Relaxed crystal structures

CaZnSi2P4 (I-4), relaxed in HSE06:
{"group": "I-4", "cell": {"a": 5.935, "c": 9.67}, "sites": [["Ca", "2a", 0, 0, 0], ["Zn", "2c", 0, 0.5, 0.25], ["Si", "2b", 0, 0, 0.5], ["Si", "2d", 0, 0.5, 0.75], ["P", "8g", 0.197, 0.2302, 0.636]]}

MgZnGe2P4 (I-4), relaxed in HSE06:
{"group": "I-4", "cell": {"a": 5.603, "c": 10.738}, "sites": [["Mg", "2a", 0, 0, 0], ["Zn", "2c", 0, 0.5, 0.25], ["Ge", "2b", 0, 0, 0.5], ["Ge", "2d", 0, 0.5, 0.75], ["P", "8g", 0.2311, 0.242, 0.6284]]}

MgSiP2 (I-42d), relaxed in HSE06:
{"group": "I-42d", "cell": {"a": 5.718, "c": 10.181}, "sites": [["Mg", "4a", 0, 0, 0], ["Si", "4b", 0, 0, 0.5], ["P", "8d", 0.293, 0.25, 0.125]]}
